Relaxed structures: Pnma Mg2SiO4(100) on P42/mmc PtS(110)

1 cell of Mg2SiO4(100) on 1 of PtS(110), with [001] along [1-10]; the film is strained by +3.7% and +3.0% in the plane and −2.0% along its normal. The learned potential PET-MAD placed the film on the substrate, for up to three pairs of terminations. DFT then relaxed up to 6 Å on each side of the interface, with the rest of the substrate held and the rest of the film rigid, and the same atoms of each slab alone.

The interface (16 Mg, 32 O, 18 Pt, 18 S and 8 Si atoms), relaxed in r2SCAN+rVV10:
92
Lattice="4.9164 0 0 0 6.1213 0 0 0 53.76" pbc="T T F"
Pt 3.301 5.682 6.71
S 4.713 1.291 6.778
S 0.184 4.382 6.787
Pt 3.748 2.947 8.04
Pt 1.136 6.05 8.146
S 2.417 1.513 9.317
S 2.509 4.539 9.335
Pt 3.706 6.115 10.522
Pt 1.247 3.052 10.563
S 0 1.53 11.767
S 0 4.591 11.767
Pt 1.229 0 12.996
Pt 3.687 3.061 12.996
S 2.458 1.53 14.225
S 2.458 4.591 14.225
Pt 3.687 0 15.454
Pt 1.229 3.061 15.454
S 0 1.53 16.683
S 0 4.591 16.683
Pt 1.229 0 17.912
Pt 3.687 3.061 17.912
S 2.458 1.53 19.141
S 2.458 4.591 19.141
Pt 3.687 0 20.37
Pt 1.229 3.061 20.37
S 0 1.53 21.599
S 0 4.591 21.599
Pt 1.23 0 22.827
Pt 3.683 3.06 22.819
S 2.454 1.53 24.048
S 2.452 4.589 24.048
Pt 1.202 3.059 25.25
Pt 3.706 6.119 25.281
S 4.879 1.547 26.505
S 4.877 4.569 26.505
Pt 3.512 3.057 27.453
Mg 1.36 6.116 28.202
O 2.353 1.723 28.783
O 2.352 4.388 28.783
Si 1.718 3.055 29.563
O 0.152 3.055 29.833
O 0.258 6.116 29.877
Mg 3.869 1.544 30.449
Mg 3.869 4.566 30.448
O 2.559 3.055 30.983
O 2.657 6.115 31.303
Si 1.022 6.115 31.371
O 0.315 1.291 32.083
O 0.314 4.819 32.083
Mg 1.327 3.055 32.632
Mg 3.792 6.114 33.188
O 2.763 1.75 33.771
O 2.761 4.356 33.768
O 0.209 3.054 34.507
Si 3.488 3.054 34.469
O 0.046 6.115 34.837
Mg 1.395 1.523 35.395
Mg 1.394 4.584 35.398
O 2.742 3.055 35.956
O 2.579 6.115 36.286
Si 4.217 6.115 36.324
O 0.026 1.296 37.025
O 0.027 4.812 37.024
Mg 3.915 3.054 37.606
Mg 1.456 6.114 38.142
O 2.484 1.75 38.725
O 2.486 4.357 38.724
Si 1.76 3.054 39.423
O 0.121 3.054 39.462
O 0.284 6.115 39.793
Mg 3.853 1.524 40.35
Mg 3.853 4.583 40.352
O 2.505 3.054 40.91
O 2.668 6.115 41.242
Si 1.03 6.115 41.28
O 0.304 1.296 41.98
O 0.304 4.811 41.979
Mg 1.32 3.055 42.56
Mg 3.817 6.116 43.135
O 2.77 1.746 43.647
O 2.769 4.362 43.645
Si 3.477 3.055 44.323
O 0.185 3.055 44.457
O 0.137 6.115 44.77
Mg 1.459 1.464 45.334
Mg 1.46 4.648 45.333
O 2.704 3.055 45.827
O 2.685 6.116 46.066
Si 4.283 6.116 46.259
O 0.004 1.347 46.927
O 0.006 4.766 46.928
Mg 4.158 3.057 47.081

The strained slab of Pnma Mg2SiO4(100) alone (16 Mg, 32 O and 8 Si atoms), relaxed in r2SCAN+rVV10:
56
Lattice="4.9164 0 0 0 6.1213 0 0 0 32" pbc="T T F"
Mg 1.713 6.112 6.834
O 2.462 1.705 6.932
O 2.461 4.398 6.932
Si 1.82 3.051 7.606
O 0.219 3.051 7.793
O 0.226 6.112 8.039
Mg 3.911 1.59 8.533
Mg 3.911 4.513 8.533
O 2.587 3.051 9.096
O 2.622 6.112 9.401
Si 0.996 6.112 9.547
O 0.294 1.301 10.221
O 0.294 4.802 10.221
Mg 1.35 3.052 10.74
Mg 3.762 6.112 11.317
O 2.751 1.748 11.894
O 2.748 4.354 11.891
O 0.197 3.051 12.63
Si 3.475 3.052 12.592
O 0.033 6.112 12.96
Mg 1.382 1.521 13.518
Mg 1.381 4.581 13.521
O 2.73 3.052 14.079
O 2.566 6.112 14.409
Si 4.205 6.112 14.447
O 0.013 1.293 15.148
O 0.014 4.81 15.147
Mg 3.902 3.051 15.729
Mg 1.443 6.112 16.265
O 2.471 1.748 16.848
O 2.473 4.354 16.847
Si 1.747 3.052 17.547
O 0.109 3.052 17.585
O 0.272 6.112 17.916
Mg 3.84 1.522 18.474
Mg 3.84 4.581 18.475
O 2.492 3.052 19.034
Si 1.017 6.112 19.403
O 2.655 6.112 19.365
O 0.291 1.293 20.103
O 0.291 4.809 20.102
Mg 1.307 3.052 20.683
Mg 3.804 6.113 21.258
O 2.757 1.743 21.77
O 2.756 4.36 21.768
Si 3.464 3.052 22.446
O 0.173 3.053 22.58
O 0.124 6.113 22.893
Mg 1.446 1.461 23.457
Mg 1.447 4.645 23.456
O 2.691 3.053 23.95
O 2.672 6.113 24.189
Si 4.271 6.114 24.382
O 4.908 1.345 25.05
O 4.91 4.763 25.051
Mg 4.146 3.055 25.204
